Relaxed structures from a DFT study of HCl adsorbed on bare Au(111)

They can include metastable forms and reference structures, such as a clean host or a free molecule. Learned potentials proposed many of the starting structures, and made any amorphous part.

A slab (Au64ClH), relaxed in r2SCAN+rVV10 with the first 32 atoms held:
66
Lattice="11.5975 0 0 -5.7987 10.0437 0 0 0 24" pbc="T T F"
Au 0 1.674 5
Au 2.899 1.674 5
Au 5.799 1.674 5
Au 8.698 1.674 5
Au -1.45 4.185 5
Au 1.45 4.185 5
Au 4.349 4.185 5
Au 7.248 4.185 5
Au -2.899 6.696 5
Au 0 6.696 5
Au 2.899 6.696 5
Au 5.799 6.696 5
Au -4.349 9.207 5
Au -1.45 9.207 5
Au 1.45 9.207 5
Au 4.349 9.207 5
Au 1.45 0.837 7.367
Au 4.349 0.837 7.367
Au 7.248 0.837 7.367
Au 10.148 0.837 7.367
Au 0 3.348 7.367
Au 2.899 3.348 7.367
Au 5.799 3.348 7.367
Au 8.698 3.348 7.367
Au -1.45 5.859 7.367
Au 1.45 5.859 7.367
Au 4.349 5.859 7.367
Au 7.248 5.859 7.367
Au -2.899 8.37 7.367
Au 0 8.37 7.367
Au 2.899 8.37 7.367
Au 5.799 8.37 7.367
Au 2.842 0.032 9.717
Au 5.742 0.033 9.716
Au 8.645 0.034 9.714
Au 11.541 0.032 9.719
Au 1.393 2.542 9.717
Au 4.293 2.543 9.719
Au 7.192 2.543 9.72
Au 10.091 2.542 9.718
Au -0.057 5.053 9.719
Au 2.842 5.054 9.719
Au 5.742 5.054 9.718
Au 8.641 5.053 9.718
Au -1.507 7.565 9.721
Au 1.392 7.565 9.72
Au 4.293 7.566 9.717
Au 7.191 7.565 9.717
Au -0.081 1.719 12.104
Au 2.817 1.72 12.105
Au 5.716 1.721 12.106
Au 8.617 1.722 12.107
Au -1.536 4.226 12.102
Au 1.369 4.227 12.102
Au 4.267 4.231 12.104
Au 7.164 4.231 12.104
Au -2.988 6.741 12.102
Au -0.09 6.73 12.096
Au 2.82 6.741 12.099
Au 5.716 6.743 12.104
Au -4.431 9.253 12.103
Au -1.532 9.257 12.1
Au 1.372 9.261 12.099
Au 4.267 9.254 12.105
H 0.87 8.351 14.408
Cl 0.421 7.505 15.281

A slab (Au64ClH), relaxed in r2SCAN+rVV10 with the first 32 atoms held:
66
Lattice="11.5975 0 0 -5.7987 10.0437 0 0 0 24" pbc="T T F"
Au 0 1.674 5
Au 2.899 1.674 5
Au 5.799 1.674 5
Au 8.698 1.674 5
Au -1.45 4.185 5
Au 1.45 4.185 5
Au 4.349 4.185 5
Au 7.248 4.185 5
Au -2.899 6.696 5
Au 0 6.696 5
Au 2.899 6.696 5
Au 5.799 6.696 5
Au -4.349 9.207 5
Au -1.45 9.207 5
Au 1.45 9.207 5
Au 4.349 9.207 5
Au 1.45 0.837 7.367
Au 4.349 0.837 7.367
Au 7.248 0.837 7.367
Au 10.148 0.837 7.367
Au 0 3.348 7.367
Au 2.899 3.348 7.367
Au 5.799 3.348 7.367
Au 8.698 3.348 7.367
Au -1.45 5.859 7.367
Au 1.45 5.859 7.367
Au 4.349 5.859 7.367
Au 7.248 5.859 7.367
Au -2.899 8.37 7.367
Au 0 8.37 7.367
Au 2.899 8.37 7.367
Au 5.799 8.37 7.367
Au 2.841 0.033 9.716
Au 5.741 0.034 9.714
Au 8.644 0.034 9.715
Au 11.541 0.032 9.719
Au 1.393 2.542 9.717
Au 4.292 2.544 9.719
Au 7.191 2.543 9.72
Au 10.09 2.542 9.717
Au -0.057 5.054 9.72
Au 2.842 5.055 9.719
Au 5.741 5.054 9.719
Au 8.64 5.054 9.718
Au -1.507 7.565 9.721
Au 1.392 7.566 9.721
Au 4.292 7.566 9.717
Au 7.19 7.565 9.717
Au -0.083 1.72 12.104
Au 2.815 1.722 12.105
Au 5.715 1.723 12.108
Au 8.616 1.722 12.106
Au -1.537 4.227 12.102
Au 1.369 4.227 12.102
Au 4.266 4.232 12.105
Au 7.163 4.232 12.104
Au -2.989 6.742 12.101
Au -0.089 6.73 12.096
Au 2.818 6.743 12.101
Au 5.714 6.744 12.105
Au -4.432 9.253 12.103
Au -1.534 9.26 12.098
Au 1.368 9.264 12.098
Au 4.265 9.254 12.103
H 0.497 8.453 14.495
Cl 0.152 7.48 15.271

A slab (Au64ClH), relaxed in r2SCAN+rVV10 with the first 32 atoms held:
66
Lattice="11.5975 0 0 -5.7987 10.0437 0 0 0 24" pbc="T T F"
Au 0 1.674 5
Au 2.899 1.674 5
Au 5.799 1.674 5
Au 8.698 1.674 5
Au -1.45 4.185 5
Au 1.45 4.185 5
Au 4.349 4.185 5
Au 7.248 4.185 5
Au -2.899 6.696 5
Au 0 6.696 5
Au 2.899 6.696 5
Au 5.799 6.696 5
Au -4.349 9.207 5
Au -1.45 9.207 5
Au 1.45 9.207 5
Au 4.349 9.207 5
Au 1.45 0.837 7.367
Au 4.349 0.837 7.367
Au 7.248 0.837 7.367
Au 10.148 0.837 7.367
Au 0 3.348 7.367
Au 2.899 3.348 7.367
Au 5.799 3.348 7.367
Au 8.698 3.348 7.367
Au -1.45 5.859 7.367
Au 1.45 5.859 7.367
Au 4.349 5.859 7.367
Au 7.248 5.859 7.367
Au -2.899 8.37 7.367
Au 0 8.37 7.367
Au 2.899 8.37 7.367
Au 5.799 8.37 7.367
Au 2.842 0.034 9.717
Au 5.742 0.033 9.718
Au 8.643 0.033 9.717
Au 11.541 0.033 9.719
Au 1.393 2.543 9.717
Au 4.292 2.544 9.719
Au 7.192 2.543 9.719
Au 10.091 2.543 9.717
Au -0.056 5.054 9.721
Au 2.844 5.054 9.716
Au 5.741 5.055 9.719
Au 8.641 5.054 9.718
Au -1.508 7.566 9.72
Au 1.394 7.564 9.72
Au 4.296 7.567 9.713
Au 7.191 7.566 9.718
Au -0.082 1.722 12.103
Au 2.816 1.722 12.105
Au 5.716 1.722 12.104
Au 8.616 1.721 12.104
Au -1.535 4.228 12.101
Au 1.371 4.231 12.101
Au 4.267 4.231 12.107
Au 7.165 4.231 12.103
Au -2.988 6.743 12.103
Au -0.096 6.742 12.095
Au 2.829 6.742 12.1
Au 5.718 6.744 12.106
Au -4.432 9.256 12.104
Au -1.535 9.259 12.102
Au 1.369 9.258 12.097
Au 4.268 9.254 12.106
H 1.79 6.853 14.392
Cl 0.848 6.873 15.282

A slab (Au64ClH), relaxed in r2SCAN+rVV10 with the first 32 atoms held:
66
Lattice="11.5975 0 0 -5.7987 10.0437 0 0 0 24" pbc="T T F"
Au 0 1.674 5
Au 2.899 1.674 5
Au 5.799 1.674 5
Au 8.698 1.674 5
Au -1.45 4.185 5
Au 1.45 4.185 5
Au 4.349 4.185 5
Au 7.248 4.185 5
Au -2.899 6.696 5
Au 0 6.696 5
Au 2.899 6.696 5
Au 5.799 6.696 5
Au -4.349 9.207 5
Au -1.45 9.207 5
Au 1.45 9.207 5
Au 4.349 9.207 5
Au 1.45 0.837 7.367
Au 4.349 0.837 7.367
Au 7.248 0.837 7.367
Au 10.148 0.837 7.367
Au 0 3.348 7.367
Au 2.899 3.348 7.367
Au 5.799 3.348 7.367
Au 8.698 3.348 7.367
Au -1.45 5.859 7.367
Au 1.45 5.859 7.367
Au 4.349 5.859 7.367
Au 7.248 5.859 7.367
Au -2.899 8.37 7.367
Au 0 8.37 7.367
Au 2.899 8.37 7.367
Au 5.799 8.37 7.367
Au 2.842 0.032 9.717
Au 5.742 0.033 9.716
Au 8.645 0.034 9.714
Au 11.541 0.032 9.719
Au 1.394 2.541 9.717
Au 4.293 2.543 9.719
Au 7.192 2.543 9.72
Au 10.091 2.542 9.718
Au -0.056 5.053 9.719
Au 2.843 5.054 9.718
Au 5.742 5.054 9.718
Au 8.641 5.053 9.718
Au -1.506 7.565 9.721
Au 1.392 7.565 9.72
Au 4.294 7.566 9.716
Au 7.192 7.565 9.717
Au -0.081 1.719 12.104
Au 2.818 1.719 12.105
Au 5.716 1.721 12.106
Au 8.618 1.721 12.107
Au -1.535 4.226 12.102
Au 1.37 4.226 12.101
Au 4.267 4.23 12.104
Au 7.165 4.231 12.104
Au -2.987 6.741 12.103
Au -0.091 6.729 12.096
Au 2.822 6.74 12.098
Au 5.717 6.742 12.104
Au -4.43 9.252 12.103
Au -1.531 9.256 12.101
Au 1.373 9.261 12.099
Au 4.267 9.253 12.105
H 0.952 8.308 14.407
Cl 0.514 7.45 15.275

A slab (Au64ClH), relaxed in rev-vdW-DF2 with the first 32 atoms held:
66
Lattice="11.688 0 0 -5.844 10.1221 0 0 0 24.1872" pbc="T T F"
Au 0 1.687 5.039
Au 2.922 1.687 5.039
Au 5.844 1.687 5.039
Au 8.766 1.687 5.039
Au -1.461 4.218 5.039
Au 1.461 4.218 5.039
Au 4.383 4.218 5.039
Au 7.305 4.218 5.039
Au -2.922 6.748 5.039
Au 0 6.748 5.039
Au 2.922 6.748 5.039
Au 5.844 6.748 5.039
Au -4.383 9.279 5.039
Au -1.461 9.279 5.039
Au 1.461 9.279 5.039
Au 4.383 9.279 5.039
Au 1.461 0.844 7.424
Au 4.383 0.844 7.424
Au 7.304 0.844 7.424
Au 10.227 0.844 7.424
Au 0 3.374 7.424
Au 2.922 3.374 7.424
Au 5.844 3.374 7.424
Au 8.766 3.374 7.424
Au -1.461 5.905 7.424
Au 1.461 5.905 7.424
Au 4.383 5.905 7.424
Au 7.304 5.905 7.424
Au -2.922 8.435 7.424
Au 0 8.435 7.424
Au 2.922 8.435 7.424
Au 5.844 8.435 7.424
Au 2.865 0.033 9.793
Au 5.788 0.033 9.791
Au 8.713 0.034 9.79
Au 11.632 0.032 9.795
Au 1.405 2.562 9.793
Au 4.327 2.563 9.795
Au 7.249 2.562 9.795
Au 10.171 2.562 9.794
Au -0.056 5.092 9.794
Au 2.866 5.093 9.794
Au 5.788 5.093 9.794
Au 8.709 5.093 9.794
Au -1.517 7.624 9.795
Au 1.405 7.624 9.794
Au 4.327 7.625 9.793
Au 7.249 7.624 9.793
Au -0.08 1.733 12.196
Au 2.841 1.733 12.196
Au 5.763 1.734 12.197
Au 8.686 1.734 12.198
Au -1.544 4.261 12.195
Au 1.381 4.261 12.195
Au 4.302 4.264 12.196
Au 7.223 4.264 12.196
Au -3.006 6.794 12.195
Au -0.086 6.786 12.19
Au 2.843 6.793 12.192
Au 5.763 6.795 12.196
Au -4.463 9.325 12.195
Au -1.542 9.327 12.191
Au 1.384 9.331 12.193
Au 4.302 9.325 12.197
H 0.883 8.594 14.49
Cl 0.481 7.907 15.53

A slab (Au64ClH), relaxed in vdW-DF2 with the first 32 atoms held:
66
Lattice="12.3119 0 0 -6.1559 10.6624 0 0 0 25.4784" pbc="T T F"
Au 0 1.777 5.308
Au 3.078 1.777 5.308
Au 6.156 1.777 5.308
Au 9.234 1.777 5.308
Au -1.539 4.443 5.308
Au 1.539 4.443 5.308
Au 4.617 4.443 5.308
Au 7.694 4.443 5.308
Au -3.078 7.109 5.308
Au 0 7.109 5.308
Au 3.078 7.109 5.308
Au 6.156 7.109 5.308
Au -4.617 9.774 5.308
Au -1.539 9.774 5.308
Au 1.539 9.774 5.308
Au 4.617 9.774 5.308
Au 1.539 0.889 7.821
Au 4.617 0.889 7.821
Au 7.694 0.889 7.821
Au 10.773 0.889 7.821
Au 0 3.554 7.821
Au 3.078 3.554 7.821
Au 6.156 3.554 7.821
Au 9.234 3.554 7.821
Au -1.539 6.22 7.821
Au 1.539 6.22 7.821
Au 4.617 6.22 7.821
Au 7.694 6.22 7.821
Au -3.078 8.886 7.821
Au 0 8.886 7.821
Au 3.078 8.886 7.821
Au 6.156 8.886 7.821
Au 3.017 0.035 10.312
Au 6.096 0.036 10.308
Au 9.177 0.037 10.306
Au 12.252 0.034 10.314
Au 1.479 2.697 10.312
Au 4.558 2.699 10.313
Au 7.635 2.699 10.314
Au 10.712 2.699 10.313
Au -0.06 5.361 10.309
Au 3.018 5.363 10.31
Au 6.095 5.365 10.312
Au 9.173 5.364 10.312
Au -1.601 8.032 10.311
Au 1.478 8.033 10.312
Au 4.558 8.032 10.311
Au 7.635 8.03 10.312
Au -0.102 7.148 12.846
Au -0.092 1.829 12.864
Au 2.985 1.828 12.864
Au 6.061 1.83 12.866
Au 9.143 1.832 12.868
Au -1.636 4.491 12.864
Au 1.446 4.492 12.862
Au 4.524 4.493 12.863
Au 7.6 4.495 12.863
Au -3.175 7.161 12.863
Au 2.988 7.156 12.851
Au 6.063 7.162 12.863
Au -4.71 9.826 12.863
Au -1.629 9.826 12.859
Au 1.451 9.836 12.861
Au 4.522 9.827 12.864
H 1.201 9.075 15.35
Cl 0.972 8.446 16.464
